Relaxed crystal structures

Cs2PbI2Br2 (I4/mmm), relaxed in r2SCAN+rVV10:
{"group": "I4/mmm", "cell": {"a": 5.857, "c": 18.998}, "sites": [["Cs", "4e", 0, 0, 0.3675], ["Pb", "2a", 0, 0, 0], ["I", "4e", 0, 0, 0.1683], ["Br", "4c", 0, 0.5, 0]]}

CsCdIBr2 (P4/mmm), relaxed in r2SCAN+rVV10:
{"group": "P4/mmm", "cell": {"a": 5.534, "c": 5.862}, "sites": [["Cs", "1d", 0.5, 0.5, 0.5], ["Cd", "1a", 0, 0, 0], ["Br", "2f", 0, 0.5, 0], ["I", "1b", 0, 0, 0.5]]}

Cs2Cd2IBr5 (I422), relaxed in r2SCAN+rVV10:
{"group": "I422", "cell": {"a": 7.723, "c": 11.511}, "sites": [["Cs", "4c", 0, 0.5, 0], ["Cd", "4e", 0, 0, 0.2573], ["I", "2a", 0, 0, 0], ["Br", "2b", 0, 0, 0.5], ["Br", "8j", 0.2129, 0.7129, 0.25]]}

CsCd2AsI2 (P-4m2), relaxed in r2SCAN+rVV10:
{"group": "P-4m2", "cell": {"a": 4.595, "c": 10.588}, "sites": [["Cs", "1d", 0, 0, 0.5], ["Cd", "2g", 0, 0.5, 0.1082], ["As", "1a", 0, 0, 0], ["I", "2f", 0.5, 0.5, 0.2991]]}

CsCd4As2I3 (P-4m2), relaxed in r2SCAN+rVV10:
{"group": "P-4m2", "cell": {"a": 4.572, "c": 17.006}, "sites": [["Cs", "1c", 0.5, 0.5, 0.5], ["Cd", "2g", 0, 0.5, 0.1178], ["Cd", "2g", 0, 0.5, 0.7451], ["I", "1a", 0, 0, 0], ["As", "2f", 0.5, 0.5, 0.1865], ["I", "2e", 0, 0, 0.3742]]}

CsCd4Sb2I3 (P-4m2), relaxed in r2SCAN+rVV10:
{"group": "P-4m2", "cell": {"a": 4.813, "c": 16.844}, "sites": [["Cs", "1c", 0.5, 0.5, 0.5], ["Cd", "2g", 0, 0.5, 0.1122], ["Cd", "2g", 0, 0.5, 0.7359], ["I", "1a", 0, 0, 0], ["Sb", "2f", 0.5, 0.5, 0.1882], ["I", "2e", 0, 0, 0.3782]]}

CsHg2AsI2 (P-4m2), relaxed in r2SCAN+rVV10:
{"group": "P-4m2", "cell": {"a": 4.658, "c": 10.443}, "sites": [["Cs", "1d", 0, 0, 0.5], ["Hg", "2g", 0, 0.5, 0.0991], ["As", "1a", 0, 0, 0], ["I", "2f", 0.5, 0.5, 0.2995]]}

CsCd4As2I3 (P-4m2), relaxed in r2SCAN:
{"group": "P-4m2", "cell": {"a": 4.6, "c": 17.261}, "sites": [["Cs", "1c", 0.5, 0.5, 0.5], ["Cd", "2g", 0, 0.5, 0.1178], ["Cd", "2g", 0, 0.5, 0.7466], ["I", "1a", 0, 0, 0], ["As", "2f", 0.5, 0.5, 0.1857], ["I", "2e", 0, 0, 0.3728]]}

CsCd4As2I3 (P42/mmc), relaxed in r2SCAN+rVV10:
{"group": "P4_2/mmc", "cell": {"a": 4.576, "c": 33.955}, "sites": [["Cs", "2b", 0.5, 0.5, 0], ["Cd", "4i", 0, 0.5, 0.3089], ["Cd", "4i", 0, 0.5, 0.1226], ["I", "2e", 0, 0, 0.25], ["As", "4h", 0.5, 0.5, 0.3432], ["I", "4g", 0, 0, 0.4371]]}

CsCd4As2I3 (C2), relaxed in r2SCAN+rVV10:
{"group": "C2", "cell": {"a": 12.849, "b": 8.097, "c": 7.453, "beta": 119.42}, "sites": [["Cs", "2a", 0, 0.46, 0], ["Cd", "2a", 0, 0.9673, 0], ["Cd", "2b", 0, 0.1337, 0.5], ["Cd", "4c", 0.3002, 0.2445, 0.4162], ["As", "4c", 0.1412, 0.0261, 0.382], ["I", "2b", 0, 0.5118, 0.5], ["I", "4c", 0.2786, 0.2829, 0.0066]]}
